Relaxed surfaces of NaPuO3 (Pnma)

Miller indices refer to the conventional cell with roughly a = 5.9 Å, b = 8.2 Å, c = 5.7 Å. A slab's termination, or an adsorbate's site, needn't be the most stable one. Unless it was free, the lattice is the bulk crystal's, which may come from another functional.

A (121) slab (16 Na, 48 O and 16 Pu atoms, net moment 48 μB), relaxed in r2SCAN:
80
Lattice="8.1783 0 0 -0.1526 11.578 0 0 0 26.4861" pbc="T T F"
O 7.645 10.038 7.884
O 3.799 1.685 7.994
O -0.03 3.953 8.056
O 2.005 5.951 8.104
O 4.315 7.582 8.102
Na 2.012 8.545 8.457
Na 2.046 3.027 8.655
O 2.059 10.869 8.666
Na 6.064 3.01 8.804
Pu 0.038 5.653 8.846
Pu 4.21 0.113 8.904
O 6.323 0.702 8.917
Pu -0.004 11.515 8.862
Pu 3.981 5.961 8.963
Na 6.204 8.603 9.023
O 6.089 5.546 9.155
O 0.11 7.457 9.678
O 3.608 4.25 9.902
O 4.549 10.099 9.926
O 0.739 1.463 9.971
O 3.414 7.134 10.749
O 0.431 4.591 10.799
O 7.81 10.309 10.791
O 3.952 1.176 10.866
O 6.185 2.991 11.193
Na 6.123 0.134 11.563
O 6.043 8.059 11.571
Na 6.339 5.653 11.698
Na 2.008 0.127 11.757
Pu 0.066 2.891 11.779
Pu 4.162 2.955 11.793
Pu 0.008 8.662 11.751
Pu 4.089 8.746 11.791
Na 2.195 5.607 12.014
O 2.126 9.349 11.997
O 2.129 2.873 12.36
O 0.379 7.03 12.725
O 7.874 1.209 12.788
O 4.395 4.72 12.767
O 4.725 10.283 12.986
O 7.619 4.239 13.5
O 4.623 1.734 13.698
O 7.949 9.801 13.719
O 3.786 7.491 13.761
O 2.189 0.07 14.126
O 2.039 5.173 14.489
Na 1.97 8.915 14.472
Pu 4.252 0.052 14.707
Na 2.31 2.817 14.729
Pu 0.076 5.775 14.695
Pu 4.157 5.859 14.735
Pu 0.004 11.567 14.693
Na 6.005 8.869 14.788
Na 6.374 2.81 14.923
O 6.301 6.463 14.915
O 6.159 11.531 15.293
O 0.366 1.768 15.62
O 4.534 4.213 15.695
O 0.752 7.387 15.737
O 3.735 9.93 15.688
O 3.579 1.48 16.515
O 7.795 4.423 16.56
O 0.557 10.271 16.584
O 4.056 7.064 16.808
O 6.255 8.975 17.331
Na 6.14 5.919 17.463
Pu 0.184 8.56 17.523
O 6.173 2.242 17.569
Pu 0.108 2.831 17.582
Pu 4.17 3.006 17.624
Pu 4.127 8.868 17.64
Na 6.28 11.512 17.682
O 2.106 3.653 17.82
Na 2.12 11.494 17.831
Na 2.154 5.977 18.029
O 8.029 6.94 18.384
O 2.16 8.571 18.382
O 4.196 10.568 18.43
O 0.519 1.259 18.492
O 4.699 4.484 18.602

A (101) slab (12 Na, 36 O and 12 Pu atoms, net moment 36 μB), relaxed in r2SCAN with the first 20 atoms held:
60
Lattice="8.1783 0 0 0 8.1968 0 0 0 26.2331" pbc="T T F"
O 4.542 2.049 11.708
O 6.433 4.558 11.888
O 6.433 7.737 11.888
O 0.806 6.148 12.056
Pu 0.229 0 12.29
Pu 4.318 0 12.29
Pu 0.229 4.098 12.29
Pu 4.318 4.098 12.29
O 7.83 2.049 12.524
O 2.203 0.46 12.692
O 2.203 3.639 12.692
O 4.095 6.148 12.871
Na 6.286 6.148 14.144
Na 2.119 6.148 14.223
O 4.757 0.46 14.256
O 4.757 3.639 14.256
Na 2.504 2.049 14.446
O 8.045 4.558 14.412
O 8.045 7.737 14.412
Na 6.516 2.049 14.525
O 0.296 2.049 7.581
O 2.086 4.462 7.759
O 2.086 7.833 7.759
O 4.698 6.148 7.89
Pu 0.148 0.039 8.19
Pu 0.148 4.059 8.19
Pu 4.182 4.124 8.223
Pu 4.182 8.171 8.223
O 3.813 2.049 8.455
O 6.352 0.321 8.579
O 6.352 3.778 8.579
O 8.068 6.148 8.604
Na 2.038 6.148 10.048
Na 6.205 6.148 10.064
O 0.614 0.418 10.198
O 0.614 3.68 10.198
Na 6.521 2.049 10.309
O 3.861 4.544 10.279
O 3.861 7.752 10.279
Na 2.342 2.049 10.424
O 0.568 2.049 15.713
O 2.327 4.546 15.903
O 2.327 7.749 15.903
O 4.971 6.148 16.02
Pu 0.338 4.104 16.337
Pu 4.414 4.102 16.344
Pu 0.338 8.191 16.337
Pu 4.414 8.194 16.344
O 3.855 2.049 16.599
O 6.531 0.442 16.75
O 6.531 3.656 16.75
O 0.061 6.148 17.008
Na 2.372 6.148 18.045
O 0.788 0.469 18.123
O 0.788 3.629 18.123
Na 6.106 6.148 18.088
O 4.138 4.509 18.209
O 4.138 7.786 18.209
Na 7.088 2.049 18.3
Na 2.473 2.049 18.365

A (010) slab (8 Na, 24 O and 8 Pu atoms, net moment 24 μB), relaxed in r2SCAN with the first 14 atoms held:
40
Lattice="5.7288 0 0 0 5.8367 0 0 0 30.0442" pbc="T T F"
Pu 0 0 12.178
Pu 2.864 2.918 12.178
O 1.096 1.69 12.638
O 1.769 4.609 12.638
Na 2.809 0.215 14.227
O 3.436 2.671 14.227
Na 0.055 3.134 14.227
O 5.157 5.589 14.227
O 1.096 1.69 15.817
O 1.769 4.609 15.817
Pu 0 0 16.277
Pu 2.864 2.918 16.277
O 3.96 1.228 16.737
O 4.633 4.146 16.737
O 1.039 1.535 7.586
O 1.826 4.453 7.586
Pu 2.824 2.85 8.089
Pu 0.041 5.768 8.089
O 3.919 1.248 8.469
O 4.674 4.167 8.469
O 0.589 0.229 10.135
O 2.276 3.147 10.135
Na 5.666 2.686 10.158
Na 2.927 5.604 10.158
O 3.978 1.228 11.697
O 4.615 4.147 11.697
O 0.597 0.274 18.398
Na 5.659 2.704 18.357
O 2.267 3.192 18.398
Na 2.934 5.622 18.357
O 3.97 1.2 19.872
O 4.623 4.119 19.872
Pu 5.727 0.044 20.344
Pu 2.866 2.962 20.344
O 1.125 1.77 20.858
O 1.74 4.688 20.858
Na 2.925 0.374 22.115
O 3.432 2.744 22.14
Na 5.668 3.292 22.115
O 5.161 5.662 22.14

A (100) slab (8 Na, 24 O and 8 Pu atoms, net moment 24 μB), relaxed in r2SCAN:
40
Lattice="5.7288 0 0 0 8.1968 0 0 0 26.4507" pbc="T T F"
O 1.206 4.376 7.939
O 1.206 7.919 7.939
O 3.483 6.148 8.413
Na 0.156 2.049 8.732
Pu 2.815 4.158 8.835
Pu 2.815 8.137 8.835
O 2.435 2.049 8.913
Na 5.703 6.148 8.858
O 4.525 0.314 9.796
O 4.525 3.784 9.796
O 1.684 4.505 10.745
O 1.684 7.79 10.745
Na 2.857 2.049 11.459
O 5.112 6.148 11.602
Pu 5.704 4.116 11.747
Pu 5.704 8.179 11.747
O 0.529 2.049 11.851
Na 2.802 6.148 12.085
O 4.037 0.412 12.812
O 4.037 3.686 12.812
O 1.173 4.511 13.639
O 1.173 7.785 13.639
Na 5.666 2.049 14.365
O 3.393 6.148 14.599
Pu 2.84 0.017 14.704
Pu 2.84 4.081 14.704
O 2.247 2.049 14.848
Na 5.721 6.148 14.992
O 4.548 0.407 15.705
O 4.548 3.692 15.705
O 1.66 4.412 16.654
O 1.66 7.883 16.654
O 5.3 6.148 17.538
Pu 5.679 0.06 17.616
Na 2.838 2.049 17.592
Pu 5.679 4.039 17.616
Na 3.021 6.148 17.718
O 0.618 2.049 18.038
O 4.07 0.278 18.512
O 4.07 3.82 18.512

A (101) slab (12 Na, 36 O and 12 Pu atoms, net moment 36 μB), relaxed in r2SCAN:
60
Lattice="8.1783 0 0 0 8.1968 0 0 0 27.8863" pbc="T T F"
Na 1.705 6.148 7.924
Na 6.606 6.148 7.875
O 8.111 4.544 8.021
O 8.111 7.751 8.021
O 4.82 6.148 9.198
O 0.397 2.049 9.355
O 2.452 4.556 9.45
O 2.452 7.739 9.45
Pu 0.22 0.037 9.842
Pu 0.22 4.061 9.842
Pu 4.292 4.131 9.904
Pu 4.292 8.164 9.904
O 3.84 2.049 10.042
O 6.143 0.286 10.393
O 6.143 3.812 10.393
O 0.014 6.148 10.386
O 0.607 0.466 11.791
O 0.607 3.633 11.791
Na 2.093 6.148 11.751
Na 6.312 6.148 11.797
Na 2.386 2.049 11.969
Na 6.507 2.049 11.985
O 3.834 4.582 11.992
O 3.834 7.714 11.992
O 4.525 2.049 13.338
O 6.447 4.539 13.528
O 6.447 7.756 13.528
O 0.79 6.148 13.709
Pu 0.229 0 13.943
Pu 4.318 0 13.943
Pu 0.229 4.098 13.943
Pu 4.318 4.098 13.943
O 7.847 2.049 14.177
O 2.189 0.441 14.359
O 2.189 3.657 14.359
O 4.111 6.148 14.548
O 4.802 0.483 15.894
O 4.802 3.615 15.894
Na 2.13 6.148 15.902
Na 6.25 6.148 15.917
Na 2.324 2.049 16.089
Na 6.543 2.049 16.135
O 8.029 4.564 16.096
O 8.029 7.731 16.096
O 0.443 2.049 17.5
O 2.493 4.385 17.493
O 2.493 7.91 17.493
O 4.797 6.148 17.844
Pu 4.344 0.033 17.982
Pu 0.238 4.136 18.045
Pu 4.344 4.066 17.982
Pu 0.238 8.159 18.045
O 6.184 0.458 18.436
O 6.184 3.641 18.436
O 0.061 6.148 18.531
O 3.817 2.049 18.688
O 0.525 0.446 19.865
O 0.525 3.652 19.865
Na 2.03 2.049 20.012
Na 6.931 2.049 19.962

A (001) slab (8 Na, 24 O and 8 Pu atoms, net moment 24 μB), relaxed in r2SCAN:
40
Lattice="5.8367 0 0 0 8.1968 0 0 0 26.0244" pbc="T T F"
O 4.639 0.289 7.953
O 4.639 3.81 7.953
O 3.095 6.148 8.051
Na 5.655 6.148 8.446
Na 0.112 2.049 8.703
Pu 2.991 4.143 8.762
Pu 2.991 8.152 8.762
O 2.504 2.049 8.999
O 1.272 4.552 9.678
O 1.272 7.743 9.678
O 4.097 4.503 10.665
O 4.097 7.792 10.665
O 5.577 2.049 11.03
Na 3.1 2.049 11.517
Pu 0.018 0 11.581
Pu 0.018 4.099 11.581
Na 2.713 6.148 11.599
O 0.291 6.148 12.121
O 1.724 0.437 12.583
O 1.724 3.661 12.583
O 4.642 0.437 13.441
O 4.642 3.661 13.441
O 3.21 6.148 13.904
Pu 2.936 0 14.444
Pu 2.936 4.099 14.444
Na 5.632 6.148 14.426
Na 0.181 2.049 14.508
O 2.659 2.049 14.994
O 1.179 4.503 15.359
O 1.179 7.792 15.359
O 4.191 4.552 16.346
O 4.191 7.743 16.346
O 5.423 2.049 17.025
Na 3.03 2.049 17.322
Pu 0.073 4.143 17.263
Pu 0.073 8.152 17.263
Na 2.736 6.148 17.579
O 0.177 6.148 17.973
O 1.721 0.289 18.071
O 1.721 3.81 18.071

A (102) slab (16 Na, 48 O and 16 Pu atoms, net moment 48 μB), relaxed in r2SCAN with the first 33 atoms held:
80
Lattice="8.1968 0 0 0 13.0033 0 0 0 27.2992" pbc="T T F"
Pu 0 1.166 11.522
Pu 4.098 1.166 11.522
Na 2.049 7.499 11.667
O 4.558 3.166 11.761
O 7.737 3.166 11.761
O 2.049 1.64 11.926
O 0.46 9.253 11.965
O 3.639 9.253 11.965
O 2.049 5.018 12.186
Pu 0 5.048 12.808
Pu 4.098 5.048 12.808
Na 6.148 11.767 12.763
Na 2.049 11.332 12.853
O 6.148 5.077 13.43
O 4.558 0.843 13.651
O 7.737 0.843 13.651
O 6.148 8.455 13.69
Na 6.148 2.597 13.949
O 0.46 6.929 13.855
O 3.639 6.929 13.855
Pu 0 8.93 14.094
Pu 4.098 8.93 14.094
Na 2.049 2.259 14.238
O 4.558 10.93 14.333
O 7.737 10.93 14.333
O 0.46 4.013 14.536
O 3.639 4.013 14.536
O 2.049 9.404 14.498
O 2.049 12.782 14.757
Na 6.148 6.527 15.334
Na 2.049 6.092 15.425
Pu 0 12.811 15.379
Pu 4.098 12.811 15.379
Na 6.148 9.342 7.911
O 6.148 5.971 8.348
O 4.553 11.015 8.575
O 7.742 11.015 8.575
O 0.18 4.408 8.955
O 3.919 4.408 8.955
Pu 4.146 6.263 8.992
Pu 8.149 6.263 8.992
Na 6.148 12.511 8.982
O 4.502 8.165 9.104
O 7.793 8.165 9.104
O 2.049 6.522 9.337
O 2.049 10.152 9.703
Na 6.148 3.811 10.056
Na 2.049 3.952 10.186
Pu 0.036 10.202 10.215
Pu 4.062 10.202 10.215
O 6.148 0.955 10.712
O 6.148 10.26 10.802
O 4.562 6.133 11.142
O 7.734 6.133 11.142
O 0.312 12.235 11.329
O 3.787 12.235 11.329
Na 6.148 7.822 11.432
O 6.148 12.726 15.945
O 4.472 8.652 16.321
O 7.823 8.652 16.321
O 6.148 3.323 16.367
O 0.494 1.863 16.483
O 3.604 1.863 16.483
Pu 0.02 3.754 16.645
Pu 4.078 3.754 16.645
O 4.455 5.699 16.744
O 7.841 5.699 16.744
Na 2.049 10.152 16.703
Na 6.148 10.433 16.784
O 0.476 11.88 16.987
O 3.623 11.88 16.987
O 2.049 4.164 17.393
Na 2.049 0.504 17.7
O 2.049 7.855 17.726
Pu 4.201 7.611 17.984
Pu 8.095 7.611 17.984
O 6.148 8.304 18.517
Na 2.049 5.506 19.291
O 0.126 6.59 19.5
O 3.972 6.59 19.5

A (102) slab (16 Na, 48 O and 16 Pu atoms, net moment 48 μB), relaxed in r2SCAN with the first 35 atoms held:
80
Lattice="8.1968 0 0 0 13.0033 0 0 0 26.1931" pbc="T T F"
O 6.148 0.692 11.118
O 4.558 6.083 11.08
O 7.737 6.083 11.08
O 0.46 12.169 11.283
O 3.639 12.169 11.283
Na 6.148 7.837 11.378
Pu 0 1.166 11.522
Pu 4.098 1.166 11.522
Na 2.049 7.499 11.667
O 4.558 3.166 11.761
O 7.737 3.166 11.761
O 2.049 1.64 11.926
O 0.46 9.253 11.965
O 3.639 9.253 11.965
O 2.049 5.018 12.186
Pu 0 5.048 12.808
Pu 4.098 5.048 12.808
Na 6.148 11.767 12.763
Na 2.049 11.332 12.853
O 6.148 5.077 13.43
O 4.558 0.843 13.651
O 7.737 0.843 13.651
O 6.148 8.455 13.69
Na 6.148 2.597 13.949
O 0.46 6.929 13.855
O 3.639 6.929 13.855
Pu 0 8.93 14.094
Pu 4.098 8.93 14.094
Na 2.049 2.259 14.238
O 4.558 10.93 14.333
O 7.737 10.93 14.333
O 0.46 4.013 14.536
O 3.639 4.013 14.536
O 2.049 9.404 14.498
O 2.049 12.782 14.757
Na 6.148 9.559 7.935
O 6.148 5.921 8.452
O 4.57 11.17 8.649
O 7.726 11.17 8.649
O 0.369 4.578 8.822
O 3.729 4.578 8.822
Pu 4.117 6.352 8.963
Pu 8.178 6.352 8.963
Na 6.148 12.843 9.001
O 4.58 8.21 9.093
O 7.715 8.21 9.093
O 2.049 6.813 9.281
Na 2.049 12.726 9.275
O 0.358 1.449 9.683
O 3.741 1.449 9.683
O 2.049 10.364 9.665
Na 2.049 3.381 10.005
Na 6.148 3.909 10.082
Pu 0.025 10.25 10.241
Pu 4.073 10.25 10.241
O 6.148 10.203 10.826
Na 2.049 6.077 15.412
Na 6.148 6.428 15.352
Pu 4.104 12.818 15.408
Pu 8.191 12.818 15.408
O 6.148 12.769 15.963
O 6.148 3.429 16.343
O 4.481 8.712 16.285
O 7.815 8.712 16.285
Na 6.148 10.475 16.444
O 0.471 1.712 16.519
O 3.628 1.712 16.519
Pu 0.036 3.704 16.628
Pu 4.062 3.704 16.628
Na 2.049 10.201 16.683
O 4.361 5.859 16.973
O 7.934 5.859 16.973
O 0.457 11.836 16.999
O 3.642 11.836 16.999
O 2.049 4.107 17.186
Na 2.049 0.469 17.706
Pu 4.175 7.645 17.986
Pu 8.121 7.645 17.986
O 2.049 8.019 18.048
O 6.148 7.822 18.767
